Relaxed surfaces of Pt8Ge6GaAl (Pm)

Miller indices refer to the conventional cell with roughly a = 11.4 Å, b = 3.7 Å, c = 6.2 Å, beta = 90.3°. A slab's termination, or an adsorbate's site, needn't be the most stable one. Unless it was free, the lattice is the bulk crystal's, which may come from another functional.

A (011) slab (3 Al, 3 Ga, 18 Ge and 24 Pt atoms), relaxed in RPBE with the first 16 atoms held:
48
Lattice="7.3044 0 0 -0.0511 11.5861 0 0 0 22.8196" pbc="T T F"
Ge 2.983 3.994 10.323
Al 6.665 4.757 10.342
Ge 2.959 9.739 10.323
Ge 6.608 10.476 10.323
Pt 0.844 2.904 11.222
Pt 4.506 5.756 11.235
Pt 0.817 8.687 11.221
Pt 4.461 11.574 11.224
Pt 1.481 0.012 11.594
Pt 5.144 2.906 11.608
Pt 1.451 5.762 11.591
Pt 5.075 8.671 11.582
Ge 6.631 1.085 12.49
Ge 2.988 1.836 12.497
Ga 6.586 6.81 12.478
Ge 2.954 7.558 12.492
Ge 4.793 9.777 7.091
Ge 1.133 10.507 7.095
Ge 4.845 3.938 7.17
Al 1.185 4.77 7.573
Pt 2.698 2.853 8.134
Pt 6.307 5.8 8.143
Pt 2.659 8.701 8.118
Pt 6.32 0.008 8.157
Pt 6.965 2.946 8.347
Pt 3.336 5.732 8.332
Pt 6.934 8.763 8.306
Pt 3.276 11.541 8.328
Ge 4.816 7.628 9.143
Ge 1.178 1.057 9.156
Ge 4.836 1.817 9.189
Ga 1.16 6.923 9.238
Al 4.786 4.663 13.573
Ge 1.098 9.757 13.622
Ge 1.112 3.94 13.664
Ge 4.758 10.502 13.663
Pt 2.661 0.037 14.49
Pt 6.287 2.828 14.499
Pt 2.618 5.804 14.467
Pt 6.3 8.641 14.506
Pt 3.29 2.896 14.685
Pt 6.918 5.729 14.71
Pt 3.217 8.721 14.668
Pt 6.916 11.568 14.664
Ga 4.744 6.81 15.357
Ge 1.089 7.614 15.628
Ge 4.801 1.079 15.707
Ge 1.141 1.797 15.72

A (011) slab (3 Al, 3 Ga, 18 Ge and 24 Pt atoms), relaxed in RPBE with the first 24 atoms held:
48
Lattice="7.3044 0 0 -0.0511 11.5861 0 0 0 22.8196" pbc="T T F"
Ge 4.793 9.777 5.841
Ge 1.133 10.507 5.845
Ge 4.845 3.938 5.92
Al 1.185 4.77 6.323
Pt 6.32 0.008 6.907
Pt 2.698 2.853 6.884
Pt 6.307 5.8 6.893
Pt 2.659 8.701 6.868
Pt 6.965 2.946 7.097
Pt 3.336 5.732 7.082
Pt 6.934 8.763 7.056
Pt 3.276 11.541 7.078
Ge 1.178 1.057 7.906
Ge 4.836 1.817 7.939
Ge 4.816 7.628 7.893
Ga 1.16 6.923 7.988
Ge 2.983 3.994 9.073
Al 6.665 4.757 9.092
Ge 2.959 9.739 9.073
Ge 6.608 10.476 9.073
Pt 0.844 2.904 9.972
Pt 4.506 5.756 9.985
Pt 0.817 8.687 9.971
Pt 4.461 11.574 9.974
Pt 5.103 2.917 10.235
Pt 5.05 8.674 10.216
Pt 1.372 11.578 10.216
Pt 1.422 5.721 10.26
Ga 6.602 6.878 11.149
Ge 2.939 7.514 11.133
Ge 6.632 1.175 11.162
Ge 2.986 1.725 11.165
Al 4.787 4.659 12.291
Ge 1.117 3.918 12.403
Ge 1.087 9.745 12.358
Ge 4.756 10.517 12.394
Pt 2.609 5.8 13.15
Pt 2.641 0.023 13.195
Pt 6.274 2.83 13.206
Pt 6.28 8.644 13.203
Pt 6.966 0 13.321
Pt 3.295 2.866 13.334
Pt 3.222 8.701 13.316
Pt 6.924 5.739 13.376
Ga 4.742 6.802 14.03
Ge 1.092 7.605 14.324
Ge 4.799 1.078 14.411
Ge 1.143 1.791 14.424

A (011) slab with O added as an adsorbate (3 Al, 3 Ga, 18 Ge, 1 O and 24 Pt atoms), relaxed in RPBE with the first 24 atoms held:
49
Lattice="7.3044 0 0 -0.0511 11.5861 0 0 0 22.8196" pbc="T T F"
Ge 1.141 1.797 5.85
Ge 4.801 1.079 5.863
Ge 1.089 7.614 5.941
Ga 4.744 6.81 6.213
Pt 3.29 2.896 6.884
Pt 6.918 5.729 6.86
Pt 3.217 8.721 6.901
Pt 6.916 11.568 6.905
Pt 2.661 0.037 7.08
Pt 6.287 2.828 7.07
Pt 2.618 5.804 7.102
Pt 6.3 8.641 7.064
Ge 1.112 3.94 7.906
Ge 1.098 9.757 7.947
Ge 4.758 10.502 7.907
Al 4.786 4.663 7.997
Ge 6.631 1.085 9.08
Ge 2.988 1.836 9.073
Ga 6.586 6.81 9.092
Ge 2.954 7.558 9.078
Pt 1.481 0.012 9.976
Pt 5.144 2.906 9.962
Pt 1.451 5.762 9.978
Pt 5.075 8.671 9.988
Pt 4.555 0.01 10.192
Pt 0.874 2.891 10.187
Pt 0.86 8.663 10.235
Pt 4.536 5.81 10.255
Ge 3.008 4.018 11.097
Al 6.658 4.696 11.118
Ge 2.967 9.848 11.145
Ge 6.599 10.403 11.138
Ga 1.106 6.89 12.346
Ge 1.176 1.016 12.385
Ge 4.796 7.618 12.404
Ge 4.87 1.971 12.594
Pt 7.068 2.993 12.988
Pt 3.249 5.703 13.056
Pt 6.919 8.779 13.192
Pt 3.304 11.576 13.172
Pt 2.68 2.902 13.273
Pt 6.342 5.759 13.293
Pt 2.65 8.735 13.325
Pt 6.246 11.582 13.294
Al 1.058 4.696 14.303
Ge 4.782 9.778 14.413
Ge 1.126 10.519 14.399
Ge 3.586 4.58 15.334
O 1.835 4.709 15.89

A (011) slab with O added as an adsorbate (3 Al, 3 Ga, 18 Ge, 1 O and 24 Pt atoms), relaxed in RPBE with the first 24 atoms held:
49
Lattice="7.3044 0 0 -0.0511 11.5861 0 0 0 22.8196" pbc="T T F"
Ge 1.141 1.797 5.85
Ge 4.801 1.079 5.863
Ge 1.089 7.614 5.941
Ga 4.744 6.81 6.213
Pt 3.29 2.896 6.884
Pt 6.918 5.729 6.86
Pt 3.217 8.721 6.901
Pt 6.916 11.568 6.905
Pt 2.661 0.037 7.08
Pt 6.287 2.828 7.07
Pt 2.618 5.804 7.102
Pt 6.3 8.641 7.064
Ge 1.112 3.94 7.906
Ge 1.098 9.757 7.947
Ge 4.758 10.502 7.907
Al 4.786 4.663 7.997
Ge 6.631 1.085 9.08
Ge 2.988 1.836 9.073
Ga 6.586 6.81 9.092
Ge 2.954 7.558 9.078
Pt 1.481 0.012 9.976
Pt 5.144 2.906 9.962
Pt 1.451 5.762 9.978
Pt 5.075 8.671 9.988
Pt 0.863 2.908 10.222
Pt 4.521 5.816 10.245
Pt 0.876 8.633 10.187
Pt 4.503 11.57 10.22
Ge 2.975 4.063 11.112
Al 6.686 4.755 11.131
Ge 6.628 10.36 11.143
Ge 2.927 9.827 11.181
Ge 1.149 1.134 12.341
Ge 4.834 1.885 12.366
Ge 4.788 7.639 12.388
Pt 3.167 5.79 13.027
Pt 3.307 0.016 13.147
Pt 6.943 3.065 13.132
Pt 6.329 0.016 13.252
Pt 2.684 2.934 13.313
Pt 6.443 5.901 13.279
Pt 6.869 8.763 13.363
Pt 2.697 8.783 13.457
Ge 4.806 4.217 14.288
Ge 4.786 9.874 14.436
Al 1.165 4.54 14.453
Ga 1.176 7.141 14.505
Ge 1.148 10.685 14.479
O 1.175 5.733 15.734

A (011) slab (3 Al, 3 Ga, 18 Ge and 24 Pt atoms), relaxed in RPBE with the first 24 atoms held:
48
Lattice="7.3044 0 0 -0.0511 11.5861 0 0 0 22.8196" pbc="T T F"
Ge 1.141 1.797 5.85
Ge 4.801 1.079 5.863
Ge 1.089 7.614 5.941
Ga 4.744 6.81 6.213
Pt 3.29 2.896 6.884
Pt 6.918 5.729 6.86
Pt 3.217 8.721 6.901
Pt 6.916 11.568 6.905
Pt 2.661 0.037 7.08
Pt 6.287 2.828 7.07
Pt 2.618 5.804 7.102
Pt 6.3 8.641 7.064
Ge 1.112 3.94 7.906
Ge 1.098 9.757 7.947
Ge 4.758 10.502 7.907
Al 4.786 4.663 7.997
Ge 6.631 1.085 9.08
Ge 2.988 1.836 9.073
Ga 6.586 6.81 9.092
Ge 2.954 7.558 9.078
Pt 1.481 0.012 9.976
Pt 5.144 2.906 9.962
Pt 1.451 5.762 9.978
Pt 5.075 8.671 9.988
Pt 4.56 0.004 10.209
Pt 0.86 2.9 10.225
Pt 0.855 8.674 10.23
Pt 4.529 5.794 10.254
Ge 2.998 4.034 11.136
Al 6.648 4.687 11.162
Ge 2.958 9.844 11.158
Ge 6.603 10.394 11.158
Ga 1.158 6.933 12.301
Ge 1.176 1.043 12.389
Ge 4.845 1.834 12.368
Ge 4.808 7.656 12.421
Pt 6.984 2.946 13.163
Pt 3.344 5.737 13.17
Pt 6.946 8.763 13.216
Pt 3.291 11.557 13.19
Pt 2.692 2.873 13.325
Pt 6.265 11.576 13.317
Pt 6.301 5.796 13.35
Pt 2.651 8.737 13.351
Al 1.187 4.776 13.922
Ge 4.843 3.95 14.358
Ge 4.787 9.791 14.435
Ge 1.127 10.51 14.425

A (011) slab with CO added as an adsorbate (3 Al, 1 C, 3 Ga, 18 Ge, 1 O and 24 Pt atoms), relaxed in RPBE with the first 24 atoms held:
50
Lattice="7.3044 0 0 -0.0511 11.5861 0 0 0 22.8196" pbc="T T F"
Ge 4.793 9.777 5.841
Ge 1.133 10.507 5.845
Ge 4.845 3.938 5.92
Al 1.185 4.77 6.323
Pt 6.32 0.008 6.907
Pt 2.698 2.853 6.884
Pt 6.307 5.8 6.893
Pt 2.659 8.701 6.868
Pt 6.965 2.946 7.097
Pt 3.336 5.732 7.082
Pt 6.934 8.763 7.056
Pt 3.276 11.541 7.078
Ge 1.178 1.057 7.906
Ge 4.836 1.817 7.939
Ge 4.816 7.628 7.893
Ga 1.16 6.923 7.988
Ge 2.983 3.994 9.073
Al 6.665 4.757 9.092
Ge 2.959 9.739 9.073
Ge 6.608 10.476 9.073
Pt 0.844 2.904 9.972
Pt 4.506 5.756 9.985
Pt 0.817 8.687 9.971
Pt 4.461 11.574 9.974
Pt 1.447 0.016 10.228
Pt 5.107 2.915 10.227
Pt 1.417 5.718 10.243
Pt 5.049 8.668 10.22
Ge 6.637 1.16 11.136
Ga 6.604 6.862 11.143
Ge 2.933 7.506 11.124
Ge 3.009 1.751 11.291
Al 4.802 4.581 12.274
Ge 1.111 9.701 12.339
Ge 4.748 10.464 12.331
Ge 1.132 3.855 12.401
Pt 2.59 5.776 13.068
Pt 6.308 2.739 13.193
Pt 6.287 8.604 13.177
Pt 2.595 11.583 13.211
Pt 3.233 8.685 13.32
Pt 6.912 11.494 13.264
Pt 6.93 5.687 13.358
Pt 3.362 2.83 13.637
Ga 4.743 6.77 13.957
Ge 1.09 7.572 14.302
Ge 4.821 0.768 14.498
Ge 1.041 1.657 14.461
C 3.583 3.592 15.378
O 3.712 4.021 16.445

A (011) slab with CO added as an adsorbate (3 Al, 1 C, 3 Ga, 18 Ge, 1 O and 24 Pt atoms), relaxed in RPBE with the first 24 atoms held:
50
Lattice="7.3044 0 0 -0.0511 11.5861 0 0 0 22.8196" pbc="T T F"
Ge 1.141 1.797 5.85
Ge 4.801 1.079 5.863
Ge 1.089 7.614 5.941
Ga 4.744 6.81 6.213
Pt 3.29 2.896 6.884
Pt 6.918 5.729 6.86
Pt 3.217 8.721 6.901
Pt 6.916 11.568 6.905
Pt 2.661 0.037 7.08
Pt 6.287 2.828 7.07
Pt 2.618 5.804 7.102
Pt 6.3 8.641 7.064
Ge 1.112 3.94 7.906
Ge 1.098 9.757 7.947
Ge 4.758 10.502 7.907
Al 4.786 4.663 7.997
Ge 6.631 1.085 9.08
Ge 2.988 1.836 9.073
Ga 6.586 6.81 9.092
Ge 2.954 7.558 9.078
Pt 1.481 0.012 9.976
Pt 5.144 2.906 9.962
Pt 1.451 5.762 9.978
Pt 5.075 8.671 9.988
Pt 0.866 2.905 10.23
Pt 4.539 5.8 10.241
Pt 0.865 8.679 10.227
Pt 4.493 11.567 10.226
Ge 3.006 4.044 11.131
Ge 6.603 10.403 11.136
Al 6.648 4.7 11.161
Ge 2.944 9.82 11.293
Ge 1.187 1.097 12.329
Ge 4.824 1.877 12.346
Ga 1.136 6.996 12.282
Ge 4.787 7.706 12.42
Pt 3.356 5.755 13.097
Pt 6.975 2.981 13.15
Pt 6.907 8.842 13.201
Pt 3.289 11.581 13.208
Pt 6.325 0.077 13.257
Pt 2.685 2.888 13.334
Pt 6.296 5.838 13.341
Pt 2.577 8.767 13.662
Al 1.188 4.805 13.863
Ge 4.843 3.976 14.339
Ge 4.89 9.922 14.471
Ge 1.113 10.821 14.516
C 2.333 8.006 15.4
O 2.186 7.578 16.466

A (011) slab with CO added as an adsorbate (3 Al, 1 C, 3 Ga, 18 Ge, 1 O and 24 Pt atoms), relaxed in RPBE with the first 24 atoms held:
50
Lattice="7.3044 0 0 -0.0511 11.5861 0 0 0 22.8196" pbc="T T F"
Ge 1.141 1.797 5.85
Ge 4.801 1.079 5.863
Ge 1.089 7.614 5.941
Ga 4.744 6.81 6.213
Pt 3.29 2.896 6.884
Pt 6.918 5.729 6.86
Pt 3.217 8.721 6.901
Pt 6.916 11.568 6.905
Pt 2.661 0.037 7.08
Pt 6.287 2.828 7.07
Pt 2.618 5.804 7.102
Pt 6.3 8.641 7.064
Ge 1.112 3.94 7.906
Ge 1.098 9.757 7.947
Ge 4.758 10.502 7.907
Al 4.786 4.663 7.997
Ge 6.631 1.085 9.08
Ge 2.988 1.836 9.073
Ga 6.586 6.81 9.092
Ge 2.954 7.558 9.078
Pt 1.481 0.012 9.976
Pt 5.144 2.906 9.962
Pt 1.451 5.762 9.978
Pt 5.075 8.671 9.988
Pt 4.56 0.006 10.207
Pt 0.861 2.892 10.221
Pt 0.859 8.667 10.238
Pt 4.542 5.789 10.265
Ge 2.988 4.039 11.144
Al 6.658 4.676 11.169
Ge 2.957 9.847 11.154
Ge 6.61 10.399 11.15
Ga 1.153 6.896 12.33
Ge 1.179 1.067 12.391
Ge 4.847 1.857 12.375
Ge 4.81 7.656 12.407
Pt 6.986 2.961 13.189
Pt 3.341 5.744 13.164
Pt 6.95 8.765 13.207
Pt 3.296 11.564 13.176
Pt 2.688 2.891 13.341
Pt 6.292 5.801 13.34
Pt 2.648 8.735 13.341
Pt 6.266 11.585 13.304
Al 1.187 4.782 14.066
Ge 4.836 3.973 14.361
Ge 4.79 9.791 14.417
Ge 1.132 10.517 14.411
C 1.22 5.18 16.094
O 1.253 5.406 17.218
